Relaxed structures from a DFT study of interstitial H in amorphous In-Ga-Zn oxide (In:Ga:Zn = 1:4:1)

They can include metastable forms and reference structures, such as a clean host or a free molecule. Learned potentials proposed many of the starting structures, and made any amorphous part.

A periodic cell (Ga48HIn12O102Zn12, net moment 1 μB), relaxed in r2SCAN:
175
Lattice="13.0809 0 0 0 13.0809 0 0 0 13.0809" pbc="T T T"
O 5.467 1.403 0.056
O 4.409 8.405 0.093
Ga 1.239 10.964 0.237
O 9.13 1.91 0.483
O 2.127 12.582 0.556
O 12.808 1.814 0.734
O 9.319 8.53 0.667
O 1.44 7.133 0.752
O 3.318 3.747 0.986
Ga 4.897 4.701 1.069
O 4.654 11.258 1.207
O 7.919 12.835 1.206
O 9.291 5.111 1.357
Zn 6.556 11.427 1.383
O 6.433 3.862 1.488
O 12.467 5.742 1.502
O 11.89 8.474 1.457
Ga 11.339 12.166 1.497
In 6.787 1.731 1.564
O 13.023 11.551 1.614
Ga 4.969 7.962 1.749
O 1.885 9.907 1.699
O 6.781 8.243 1.834
O 4.529 6.199 2.144
Ga 9.84 2 2.214
Ga 10.932 5.057 2.227
Ga 0.342 7.299 2.23
Ga 10.266 9.086 2.166
Ga 1.827 13.038 2.295
O 3.21 1.257 2.445
Ga 3.477 10.52 2.385
O 10.311 10.88 2.368
O 10.578 0.394 2.549
Ga 12.819 2.305 2.466
O 11.178 3.221 2.531
Ga 2.77 3.017 2.553
Zn 7.814 4.516 2.617
Zn 8.906 12.145 2.812
O 8.285 2.507 3.022
Zn 0.306 10.154 2.969
O 1.053 3.444 3.06
O 0.418 0.713 3.238
O 4.294 9.032 3.152
O 6.038 0.824 3.276
O 7.192 10.805 3.27
Ga 7.419 8.954 3.375
O 3.004 11.999 3.439
O 1.723 6.356 3.53
Ga 3.482 5.839 3.647
O 9.212 8.566 3.576
O 0.103 8.354 3.739
Ga 4.354 0.265 3.777
O 3.721 3.98 3.834
O 10.764 5.734 3.939
O 7.793 5.7 4.077
Zn 9.272 6.892 4.481
Zn 7.376 1.668 4.604
Zn 0.759 4.549 4.601
O 0.046 11.198 4.634
O 8.47 12.724 4.638
Ga 0.054 13.032 4.894
O 6.629 8.58 5.014
Ga 7.009 11.568 4.98
O 6.362 3.326 5.093
O 4.429 6.544 5.056
Ga 1.085 7.52 5.102
O 3.965 1.374 5.237
In 4.492 8.667 5.223
Ga 4.556 3.103 5.329
O 12.24 3.503 5.296
O 5.317 12.194 5.267
O 11.542 0.63 5.525
Ga 10.927 4.73 5.487
Ga 7.449 4.734 5.563
O 2.484 8.593 5.723
Ga 9.787 0.335 5.755
O 0.994 5.869 5.948
O 8.851 1.872 6.013
H 6.718 0.956 6.056
O 1.099 0.793 6.166
Ga 0.169 10.272 6.204
O 9.206 4.457 6.269
O 9.012 7.467 6.381
O 7.762 10.61 6.44
O 3.762 4.181 6.62
Ga 7.642 8.731 6.572
Ga 4.774 0.322 6.664
Ga 4.635 5.792 6.722
O 0.158 8.484 6.685
O 11.542 5.89 6.797
In 12.636 2.166 6.908
O 6.472 5.522 6.91
O 4.714 9.74 7.019
O 1.475 11.159 7.129
O 11.765 10.568 7.306
O 9.719 12.615 7.441
Ga 9.229 2.964 7.461
O 4.956 1.931 7.616
Ga 0.245 5.479 7.639
Zn 2.062 8.205 7.636
Ga 3.255 10.727 7.563
O 3.534 12.512 7.637
O 0.802 3.704 7.739
Ga 10.202 6.768 7.651
Ga 1.582 12.969 7.807
Ga 8.15 11.74 7.891
O 4.091 6.914 8.029
O 6.763 12.937 7.982
Ga 11.373 12.086 8.132
O 12.582 0.408 8.218
O 10.87 2.615 8.224
In 2.854 3.169 8.207
O 6.977 8.184 8.204
Zn 12.17 8.98 8.361
Ga 6.489 1.598 8.566
O 7.783 2.94 8.566
In 7.42 6.194 8.624
O 1.583 6.598 8.608
O 2.054 1.42 8.817
O 10.445 8.222 8.775
O 9.397 5.63 8.896
In 5.002 8.72 8.942
O 2.822 9.552 8.972
O 12.381 5.951 9.267
O 8.589 10.654 9.291
Ga 3.202 6.252 9.684
In 11.344 1.264 9.833
O 0.313 8.941 9.839
O 1.568 12.146 9.776
O 3.278 4.39 9.851
Ga 9.426 9.106 10.003
O 11.071 12.193 9.95
O 6.482 5.301 10.148
Ga 0.502 7.108 10.197
O 5.383 10.173 10.326
O 6.128 1.895 10.356
Zn 7.155 3.531 10.432
Ga 1.5 10.354 10.353
Ga 1.684 0.785 10.516
In 10.862 5.392 10.493
O 4.572 7.323 10.518
O 0.005 1.559 10.93
In 7.245 10.721 10.914
O 9.719 1.334 11.129
O 8.017 8.701 11.098
O 2.043 6.697 11.182
O 10.72 9.606 11.253
Ga 5.701 6.288 11.489
Ga 11.462 11.284 11.469
O 7.593 12.701 11.517
Ga 5.953 0.544 11.574
O 4.582 12.433 11.633
O 2.714 1.704 11.729
O 11.331 3.691 11.736
O 8.467 4.109 11.743
O 9.831 6.536 11.837
O 12.473 6.745 11.76
O 0.116 10.937 11.845
In 3.054 3.745 11.883
O 2.438 9.977 11.968
Ga 9.729 2.861 12.11
Ga 12.935 2.763 12.307
O 1.004 4.206 12.318
In 4.536 10.41 12.276
O 4.686 5.041 12.355
Zn 2.641 7.989 12.543
Ga 8.99 0.15 12.636
In 11.068 8.058 12.623
Ga 8.572 5.636 12.802
O 7.034 6.687 12.752
O 10.576 12.224 12.849
O 6.787 10.189 12.928
Zn 3.676 0.485 13.023
Ga 0.492 5.834 12.96
Ga 7.613 8.517 13.054

A periodic cell (Ga48HIn12O102Zn12, net moment 1 μB), relaxed in HSE06:
175
Lattice="13.0809 0 0 0 13.0809 0 0 0 13.0809" pbc="T T T"
O 5.492 1.408 0.012
O 4.364 8.425 0.143
Ga 1.234 11.014 0.233
O 9.171 1.893 0.435
O 2.118 12.623 0.579
O 12.772 1.857 0.68
O 9.289 8.517 0.668
O 1.403 7.145 0.787
O 3.319 3.747 1.066
Ga 4.892 4.702 1.116
O 4.66 11.268 1.193
O 7.917 12.842 1.176
O 9.288 5.092 1.353
Zn 6.564 11.419 1.368
In 6.777 1.722 1.547
O 6.422 3.847 1.5
O 12.46 5.713 1.514
O 11.831 8.408 1.478
O 12.96 11.462 1.549
Ga 11.306 12.123 1.459
O 1.904 9.95 1.688
Ga 4.941 7.942 1.778
O 6.752 8.224 1.831
Ga 9.864 1.981 2.165
Ga 10.921 5.026 2.228
O 4.523 6.181 2.21
Ga 0.283 7.285 2.24
Ga 10.226 9.067 2.169
O 10.274 10.856 2.338
Ga 1.917 13.072 2.322
Ga 12.851 2.301 2.416
Ga 3.501 10.521 2.377
O 10.581 0.37 2.501
O 3.275 1.275 2.466
O 11.195 3.196 2.525
Zn 7.818 4.49 2.623
Ga 2.822 3.022 2.665
Zn 8.899 12.148 2.781
O 8.308 2.49 2.965
Zn 0.334 10.161 2.959
O 1.07 3.402 3.083
O 0.438 0.688 3.186
O 4.294 9.039 3.169
O 6.08 0.802 3.261
O 7.192 10.789 3.256
Ga 7.387 8.942 3.367
O 3.057 12.003 3.433
O 1.73 6.306 3.578
O 9.175 8.549 3.572
Ga 3.495 5.782 3.727
O 0.132 8.349 3.734
Ga 4.404 0.263 3.771
O 10.737 5.718 3.93
O 3.712 3.946 3.998
O 7.775 5.676 4.087
Zn 9.243 6.879 4.475
Zn 7.398 1.686 4.567
Zn 0.751 4.567 4.591
O 0.1 11.211 4.621
O 8.52 12.67 4.623
Ga 0.076 13.045 4.863
O 6.601 8.587 5.012
Ga 7.058 11.539 4.973
O 6.368 3.313 5.094
O 4.401 6.541 5.133
Ga 1.105 7.51 5.098
O 3.947 1.308 5.233
In 4.479 8.664 5.237
O 5.368 12.157 5.248
O 12.226 3.538 5.308
O 11.556 0.631 5.486
Ga 10.9 4.745 5.489
Ga 4.626 2.981 5.583
Ga 7.423 4.726 5.576
Ga 9.809 0.305 5.732
O 2.482 8.593 5.725
O 8.857 1.828 6.003
O 0.964 5.881 5.978
O 1.088 0.833 6.147
H 6.931 0.811 6.118
Ga 0.235 10.286 6.191
O 9.191 4.43 6.264
O 8.969 7.451 6.377
O 7.79 10.577 6.44
Ga 4.804 0.246 6.618
Ga 7.612 8.713 6.57
O 0.182 8.504 6.684
O 3.762 4.138 6.778
Ga 4.606 5.774 6.785
O 11.485 5.936 6.781
In 12.588 2.163 6.869
O 6.446 5.49 6.94
O 4.697 9.726 7.039
O 1.534 11.21 7.085
O 5.223 1.895 7.344
O 11.832 10.603 7.272
Ga 9.237 2.934 7.431
O 9.762 12.579 7.41
Ga 0.146 5.571 7.638
Zn 2.07 8.199 7.645
Ga 3.272 10.748 7.601
Ga 10.166 6.815 7.659
O 3.583 12.53 7.675
O 0.607 3.772 7.809
Ga 1.628 13.02 7.771
Ga 8.208 11.7 7.887
O 6.828 12.872 8.014
O 4.049 6.917 8.072
Ga 11.423 12.101 8.109
O 12.607 0.436 8.201
O 10.866 2.579 8.193
O 6.938 8.157 8.196
In 2.574 3.381 8.305
Zn 12.168 9.005 8.329
Ga 6.58 1.546 8.512
O 7.841 2.905 8.583
In 7.392 6.185 8.637
O 1.544 6.606 8.643
O 10.415 8.3 8.723
O 2.121 1.482 8.778
O 9.373 5.692 8.914
In 4.989 8.713 8.957
O 2.811 9.572 8.984
O 12.297 6.098 9.249
O 8.605 10.656 9.321
O 1.601 12.198 9.738
In 11.363 1.263 9.811
Ga 3.16 6.309 9.753
O 0.297 9.004 9.83
O 3.193 4.452 9.947
O 11.116 12.192 9.922
Ga 9.445 9.124 10.021
O 6.458 5.272 10.146
Ga 0.467 7.184 10.211
O 6.108 1.855 10.274
O 5.385 10.146 10.343
Zn 7.135 3.497 10.408
Ga 1.496 10.408 10.353
Ga 1.703 0.832 10.47
In 10.848 5.421 10.485
O 4.584 7.317 10.543
O 0.031 1.625 10.867
In 7.237 10.712 10.911
O 9.737 1.323 11.086
O 8.037 8.71 11.104
O 2.002 6.803 11.206
O 10.748 9.592 11.271
Ga 11.477 11.28 11.446
Ga 5.954 0.538 11.531
Ga 5.688 6.246 11.496
O 7.59 12.691 11.5
O 4.594 12.421 11.624
O 2.723 1.721 11.711
O 11.315 3.702 11.666
O 8.438 4.079 11.744
O 12.453 6.759 11.773
O 0.146 11.017 11.804
O 9.821 6.508 11.856
In 3.048 3.74 11.966
O 2.435 10.027 11.97
Ga 9.727 2.85 12.058
Ga 12.925 2.801 12.261
O 1.002 4.236 12.326
In 4.535 10.404 12.282
O 4.666 5.038 12.402
Ga 8.99 0.145 12.607
In 11.026 8.039 12.642
Zn 2.585 8.058 12.607
O 7.032 6.67 12.733
Ga 8.556 5.602 12.802
O 10.559 12.202 12.81
O 6.773 10.171 12.916
Zn 3.684 0.476 12.985
Ga 0.477 5.858 12.967
Ga 7.593 8.501 13.046

A periodic cell (Ga48HIn12O102Zn12, charge -1), relaxed in r2SCAN:
175
Lattice="13.0809 0 0 0 13.0809 0 0 0 13.0809" pbc="T T T"
O 5.468 1.371 0.103
O 4.427 8.396 0.064
Ga 1.266 10.945 0.197
O 9.15 1.922 0.511
O 2.125 12.573 0.487
O 1.456 7.12 0.735
O 9.335 8.558 0.66
O 12.857 1.825 0.76
O 3.314 3.739 0.956
Ga 4.895 4.69 1.059
O 4.652 11.239 1.211
O 7.937 12.841 1.245
O 9.287 5.133 1.367
O 11.917 8.502 1.444
Zn 6.56 11.432 1.379
O 6.423 3.85 1.5
O 12.458 5.764 1.503
Ga 11.368 12.196 1.526
In 6.759 1.709 1.633
O 0.004 11.636 1.647
Ga 4.984 7.97 1.726
O 1.863 9.872 1.654
O 6.792 8.264 1.819
O 4.535 6.206 2.113
Ga 10.926 5.076 2.241
Ga 0.37 7.318 2.221
Ga 10.289 9.098 2.161
Ga 1.707 13.021 2.219
Ga 9.811 2.003 2.26
O 3.128 1.232 2.415
Ga 3.444 10.514 2.366
O 10.366 10.889 2.397
Ga 12.798 2.334 2.49
Ga 2.74 3.002 2.512
O 11.158 3.235 2.534
O 10.58 0.406 2.577
Zn 7.814 4.492 2.625
Zn 8.919 12.126 2.845
Zn 0.324 10.176 2.974
O 8.256 2.494 3.063
O 1.042 3.479 3.057
O 4.267 9.02 3.12
O 7.232 10.807 3.244
O 0.38 0.752 3.257
O 5.969 0.78 3.299
Ga 7.444 8.964 3.361
O 2.865 11.978 3.37
O 1.731 6.393 3.513
Ga 3.483 5.863 3.614
O 9.233 8.554 3.56
O 0.109 8.374 3.73
Ga 4.268 0.192 3.753
O 3.712 3.997 3.762
O 10.761 5.732 3.962
O 7.801 5.684 4.083
Zn 9.259 6.893 4.5
Zn 0.756 4.536 4.625
O 0.025 11.209 4.639
O 8.42 12.731 4.646
Zn 7.287 1.592 4.714
Ga 6.901 11.603 4.939
Ga 0.024 13.046 4.897
O 4.435 6.563 5.023
O 6.649 8.588 4.997
O 6.34 3.311 5.085
Ga 1.093 7.537 5.093
O 5.116 11.985 5.08
O 3.936 1.39 5.195
Ga 4.528 3.123 5.24
In 4.508 8.7 5.19
O 12.232 3.498 5.315
O 11.517 0.632 5.54
Ga 10.918 4.724 5.513
Ga 7.447 4.696 5.556
O 2.502 8.601 5.707
Ga 9.755 0.341 5.758
O 0.988 5.882 5.932
O 8.822 1.863 6.05
H 6.441 0.685 6.162
O 1.083 0.789 6.168
Ga 0.197 10.297 6.212
O 9.196 4.454 6.292
O 9.026 7.523 6.387
O 7.671 10.674 6.451
Ga 4.853 0.39 6.558
O 3.759 4.184 6.558
Ga 7.632 8.786 6.572
Ga 4.638 5.79 6.682
O 0.178 8.504 6.676
O 11.548 5.89 6.814
In 12.646 2.173 6.943
O 6.473 5.521 6.887
O 4.751 9.711 7.015
O 1.538 11.174 7.097
O 11.815 10.587 7.339
O 9.712 12.586 7.425
Ga 9.201 2.942 7.488
Ga 3.329 10.758 7.525
Ga 0.28 5.457 7.64
Ga 10.203 6.783 7.648
Zn 2.084 8.225 7.621
O 3.61 12.545 7.551
O 4.872 1.942 7.741
O 0.868 3.694 7.706
Ga 1.663 12.977 7.766
Ga 8.135 11.762 7.931
O 4.109 6.895 8.011
Ga 11.361 12.102 8.143
O 12.547 0.435 8.236
In 2.976 3.1 8.19
O 6.985 8.185 8.193
O 10.857 2.653 8.258
Zn 12.195 8.982 8.362
O 6.831 12.844 8.524
Ga 6.433 1.55 8.649
O 7.743 2.913 8.583
In 7.417 6.191 8.598
O 1.596 6.612 8.586
O 2.022 1.415 8.806
O 10.495 8.194 8.81
O 9.396 5.646 8.896
In 5.013 8.709 8.935
O 2.852 9.578 8.937
O 12.427 5.886 9.288
O 8.637 10.608 9.271
Ga 3.215 6.234 9.655
In 11.333 1.275 9.846
O 3.294 4.378 9.827
O 0.35 8.927 9.831
O 1.595 12.136 9.757
Ga 9.447 9.093 10.015
O 11.059 12.2 9.966
O 6.51 5.323 10.153
Ga 0.52 7.09 10.19
O 5.398 10.151 10.324
Ga 1.541 10.344 10.316
O 6.087 1.957 10.436
Zn 7.17 3.545 10.435
Ga 1.676 0.775 10.504
In 10.864 5.386 10.486
O 4.573 7.314 10.502
In 7.252 10.777 10.854
O 0.001 1.54 10.95
O 8.022 8.722 11.097
O 9.733 1.343 11.164
O 2.063 6.675 11.163
O 10.738 9.61 11.261
Ga 5.711 6.3 11.488
Ga 11.465 11.294 11.48
Ga 5.977 0.557 11.599
O 4.612 12.433 11.632
O 7.614 12.713 11.577
O 2.72 1.701 11.706
O 8.493 4.127 11.745
O 11.346 3.7 11.761
O 9.851 6.544 11.839
O 12.489 6.752 11.757
O 0.117 10.925 11.842
In 3.067 3.742 11.855
O 2.46 9.964 11.938
Ga 9.741 2.872 12.14
Ga 12.948 2.757 12.316
O 1.014 4.203 12.315
O 4.702 5.04 12.344
In 4.563 10.412 12.268
Zn 2.66 7.971 12.517
In 11.089 8.065 12.622
Ga 9.005 0.162 12.684
O 7.046 6.707 12.747
Ga 8.582 5.655 12.803
O 6.798 10.219 12.9
O 10.603 12.235 12.88
Zn 3.682 0.484 13.016
Ga 0.488 5.825 12.961
Ga 7.63 8.55 13.026

A periodic cell (Ga48HIn12O102Zn12, charge -1), relaxed in HSE06:
175
Lattice="13.0809 0 0 0 13.0809 0 0 0 13.0809" pbc="T T T"
O 5.469 1.341 0.105
O 4.402 8.405 0.078
Ga 1.247 10.984 0.209
O 9.186 1.903 0.49
O 2.117 12.603 0.527
O 12.838 1.866 0.725
O 1.431 7.121 0.749
O 9.322 8.535 0.654
O 3.301 3.736 0.964
Ga 4.88 4.686 1.067
O 4.657 11.227 1.192
O 7.926 12.849 1.238
O 9.287 5.123 1.374
Zn 6.564 11.421 1.365
O 6.391 3.833 1.526
O 12.453 5.737 1.514
O 11.878 8.454 1.452
Ga 11.335 12.158 1.509
In 6.737 1.701 1.639
O 13.03 11.57 1.603
Ga 4.973 7.969 1.727
O 1.875 9.907 1.653
O 6.777 8.256 1.819
O 4.519 6.206 2.116
Ga 9.816 1.982 2.241
Ga 0.344 7.295 2.231
Ga 10.263 9.078 2.156
Ga 10.921 5.05 2.256
Ga 1.787 13.054 2.262
Ga 3.46 10.518 2.357
O 10.321 10.866 2.375
O 3.159 1.262 2.479
Ga 12.806 2.323 2.459
Ga 2.741 3.02 2.533
O 11.159 3.211 2.543
O 10.572 0.382 2.555
Zn 7.81 4.475 2.625
Zn 8.902 12.127 2.841
O 8.258 2.477 3.03
Zn 0.329 10.174 2.964
O 1.036 3.454 3.072
O 4.272 9.026 3.124
O 0.382 0.728 3.222
O 7.218 10.8 3.25
O 5.983 0.788 3.312
Ga 7.425 8.96 3.359
O 2.92 11.985 3.378
O 1.725 6.375 3.525
Ga 3.479 5.869 3.625
O 9.209 8.538 3.55
O 0.117 8.366 3.722
Ga 4.303 0.2 3.798
O 3.707 4.008 3.783
O 10.753 5.709 3.974
O 7.802 5.664 4.091
Zn 9.254 6.885 4.498
Zn 0.738 4.527 4.64
O 0.049 11.216 4.629
Zn 7.299 1.604 4.71
O 8.425 12.715 4.651
Ga 6.914 11.595 4.949
Ga 0.017 13.052 4.878
O 4.434 6.562 5.034
O 6.636 8.593 4.998
O 6.343 3.318 5.101
Ga 1.09 7.535 5.093
O 5.146 12.011 5.112
O 3.956 1.401 5.226
In 4.501 8.691 5.188
Ga 4.535 3.133 5.252
O 12.223 3.503 5.352
O 11.515 0.619 5.526
Ga 10.91 4.727 5.539
Ga 7.447 4.701 5.572
O 2.506 8.582 5.7
Ga 9.76 0.329 5.752
O 0.962 5.89 5.937
O 8.841 1.857 6.034
H 6.465 0.71 6.201
O 1.07 0.788 6.157
Ga 0.225 10.313 6.202
O 9.189 4.444 6.307
O 9.015 7.528 6.387
O 7.672 10.664 6.46
Ga 4.878 0.41 6.587
O 3.775 4.186 6.578
Ga 7.617 8.78 6.572
Ga 4.64 5.796 6.694
O 0.191 8.526 6.666
O 11.533 5.902 6.83
O 6.473 5.526 6.899
In 12.659 2.179 6.956
O 4.742 9.691 7.013
O 1.579 11.185 7.063
O 11.855 10.618 7.33
O 9.712 12.57 7.413
Ga 9.202 2.922 7.479
Ga 3.35 10.762 7.533
Ga 0.277 5.468 7.65
Zn 2.091 8.229 7.62
O 3.634 12.547 7.557
O 0.869 3.708 7.714
Ga 10.196 6.812 7.651
Ga 1.706 12.982 7.733
O 4.872 1.948 7.779
Ga 8.137 11.757 7.935
O 4.096 6.896 8.018
Ga 11.367 12.118 8.129
O 12.527 0.461 8.232
In 2.981 3.12 8.204
O 6.966 8.175 8.188
O 10.851 2.65 8.254
Zn 12.208 9.004 8.345
O 6.834 12.842 8.512
O 7.755 2.891 8.582
In 7.412 6.198 8.604
O 1.59 6.622 8.594
Ga 6.439 1.542 8.663
O 2.021 1.429 8.768
O 10.496 8.237 8.787
O 9.391 5.697 8.912
In 5.005 8.7 8.938
O 2.858 9.59 8.936
O 12.422 5.916 9.294
O 8.63 10.616 9.285
Ga 3.203 6.244 9.667
O 1.604 12.154 9.73
In 11.323 1.277 9.834
O 3.276 4.388 9.842
O 0.356 8.949 9.825
Ga 9.468 9.117 10.018
O 11.073 12.2 9.952
O 6.522 5.31 10.147
Ga 0.518 7.116 10.194
O 5.407 10.12 10.336
Ga 1.539 10.37 10.32
Zn 7.186 3.534 10.429
Ga 1.657 0.797 10.461
O 6.117 1.937 10.45
In 10.867 5.399 10.475
O 4.591 7.29 10.494
O 13.076 1.568 10.917
In 7.249 10.754 10.862
O 9.731 1.34 11.143
O 8.053 8.727 11.098
O 2.059 6.712 11.163
O 10.76 9.607 11.271
Ga 5.712 6.267 11.482
Ga 11.476 11.299 11.468
Ga 5.992 0.539 11.605
O 4.627 12.415 11.619
O 7.617 12.685 11.58
O 2.712 1.708 11.668
O 11.335 3.704 11.718
O 8.483 4.109 11.77
O 12.491 6.771 11.764
O 0.137 10.977 11.818
In 3.056 3.74 11.862
O 9.866 6.518 11.851
O 2.454 9.992 11.942
Ga 9.745 2.863 12.12
Ga 12.941 2.781 12.281
O 1.011 4.222 12.306
In 4.558 10.4 12.264
O 4.698 5.021 12.351
Zn 2.627 8.001 12.541
In 11.072 8.056 12.625
Ga 9.004 0.157 12.676
O 7.053 6.695 12.729
Ga 8.589 5.642 12.809
O 6.793 10.197 12.893
O 10.588 12.22 12.86
Zn 3.67 0.47 12.956
Ga 0.474 5.833 12.965
Ga 7.625 8.535 13.017

A periodic cell (Ga48HIn12O102Zn12, charge +1), relaxed in r2SCAN:
175
Lattice="13.0809 0 0 0 13.0809 0 0 0 13.0809" pbc="T T T"
O 5.493 1.386 0.018
Ga 7.594 8.514 0.007
O 4.404 8.423 0.146
Ga 1.268 10.972 0.229
O 9.144 1.929 0.456
O 2.175 12.574 0.533
O 12.814 1.815 0.699
O 9.309 8.592 0.674
O 1.451 7.142 0.765
O 3.369 3.728 1.035
Ga 4.926 4.715 1.082
O 7.96 12.841 1.212
O 9.305 5.124 1.327
O 4.684 11.308 1.312
O 6.478 3.87 1.424
Zn 6.594 11.46 1.444
In 6.809 1.74 1.546
O 12.48 5.756 1.502
O 11.891 8.476 1.478
Ga 11.375 12.174 1.495
O 13.072 11.578 1.611
O 1.914 9.905 1.683
Ga 4.957 7.934 1.798
O 6.769 8.248 1.837
Ga 9.872 2.018 2.182
Ga 10.938 5.066 2.206
O 4.552 6.173 2.205
Ga 0.359 7.295 2.248
Ga 10.273 9.106 2.184
Ga 1.818 13.03 2.273
O 3.224 1.236 2.388
Ga 12.853 2.327 2.429
Ga 3.474 10.518 2.443
O 10.366 10.895 2.401
O 10.6 0.408 2.52
O 11.209 3.236 2.498
Ga 2.825 2.999 2.621
Zn 7.835 4.516 2.596
Zn 8.958 12.169 2.828
O 8.322 2.524 2.99
O 1.085 3.449 3.038
Zn 0.317 10.158 2.96
O 0.421 0.728 3.218
O 4.288 9.021 3.182
O 6.05 0.825 3.252
O 7.244 10.787 3.273
Ga 7.434 8.937 3.38
O 2.98 12.003 3.455
O 1.75 6.337 3.555
O 9.223 8.557 3.583
Ga 4.355 0.272 3.716
Ga 3.501 5.755 3.703
O 0.152 8.364 3.745
O 10.764 5.74 3.915
O 3.717 3.918 3.962
O 7.785 5.697 4.059
Zn 9.267 6.875 4.474
Zn 7.402 1.664 4.568
Zn 0.776 4.562 4.578
O 0.03 11.211 4.62
O 8.466 12.741 4.64
Ga 0.031 13.049 4.869
O 6.367 3.298 5.019
O 6.633 8.566 5.015
Ga 7.064 11.527 4.992
O 4.407 6.501 5.119
Ga 1.124 7.514 5.108
O 3.888 1.293 5.2
In 4.503 8.614 5.237
O 5.391 12.183 5.24
O 12.254 3.52 5.264
Ga 10.923 4.725 5.45
O 11.507 0.661 5.497
Ga 4.633 2.949 5.533
Ga 7.438 4.695 5.523
Ga 9.759 0.342 5.793
O 2.5 8.602 5.766
O 1.003 5.865 5.965
O 1.071 0.813 6.149
O 8.684 1.771 6.129
O 9.209 4.395 6.21
Ga 0.156 10.273 6.184
O 8.99 7.424 6.378
O 7.82 10.572 6.449
Ga 4.747 0.229 6.585
Ga 7.653 8.705 6.572
O 0.159 8.484 6.685
O 3.774 4.084 6.757
Ga 4.625 5.712 6.763
O 11.509 5.908 6.756
In 12.578 2.159 6.863
O 6.469 5.453 6.901
O 4.733 9.75 7
O 1.467 11.178 7.102
O 5.333 1.839 7.229
O 11.768 10.562 7.293
Ga 9.22 2.954 7.449
Ga 3.227 10.704 7.492
O 9.758 12.585 7.456
Ga 0.16 5.558 7.621
Ga 10.19 6.77 7.653
Zn 1.999 8.222 7.67
O 3.554 12.488 7.661
O 0.602 3.757 7.814
Ga 1.584 12.999 7.785
Ga 8.208 11.688 7.919
O 4.107 6.854 8.068
Ga 11.413 12.075 8.141
O 12.616 0.405 8.21
O 10.861 2.572 8.187
O 6.968 8.153 8.204
O 6.81 12.801 8.158
In 2.574 3.363 8.299
Zn 12.142 8.982 8.358
Ga 6.628 1.517 8.481
O 7.829 2.937 8.615
In 7.41 6.14 8.604
O 1.574 6.592 8.627
O 2.137 1.452 8.783
O 10.407 8.239 8.753
O 9.393 5.618 8.885
In 4.992 8.678 8.859
O 2.866 9.571 8.962
O 12.31 6.096 9.229
O 8.63 10.624 9.34
Ga 3.201 6.307 9.732
In 11.377 1.264 9.819
O 0.341 8.982 9.797
O 1.604 12.178 9.767
O 3.234 4.448 9.928
Ga 9.42 9.061 10.039
H 4.954 11.15 10.031
O 11.124 12.187 9.958
O 6.438 5.298 10.144
O 6.074 1.866 10.243
Ga 0.491 7.154 10.204
O 5.418 10.307 10.21
Zn 7.098 3.51 10.412
Ga 1.513 10.388 10.353
Ga 1.722 0.822 10.488
In 10.858 5.421 10.488
O 4.606 7.421 10.538
O 0.054 1.623 10.88
In 7.345 10.778 10.982
O 9.77 1.327 11.126
O 7.97 8.734 11.126
O 2.043 6.785 11.187
O 10.73 9.578 11.265
Ga 5.97 0.571 11.519
Ga 5.701 6.31 11.487
Ga 11.481 11.256 11.469
O 7.626 12.749 11.532
O 4.65 12.37 11.58
O 2.775 1.704 11.709
O 11.33 3.718 11.709
O 8.447 4.109 11.704
O 9.805 6.567 11.82
O 12.473 6.747 11.764
O 0.144 10.915 11.839
In 3.068 3.748 11.948
O 2.497 10.013 11.954
Ga 9.726 2.876 12.068
Ga 12.933 2.79 12.287
O 1.017 4.224 12.328
O 4.651 5.114 12.384
In 4.548 10.432 12.452
Ga 9.04 0.172 12.65
Zn 2.634 8.03 12.576
In 11.061 8.045 12.659
Ga 8.561 5.624 12.779
O 7.031 6.691 12.754
O 10.601 12.202 12.849
O 6.733 10.203 12.93
Zn 3.706 0.507 13.025
Ga 0.498 5.85 12.971
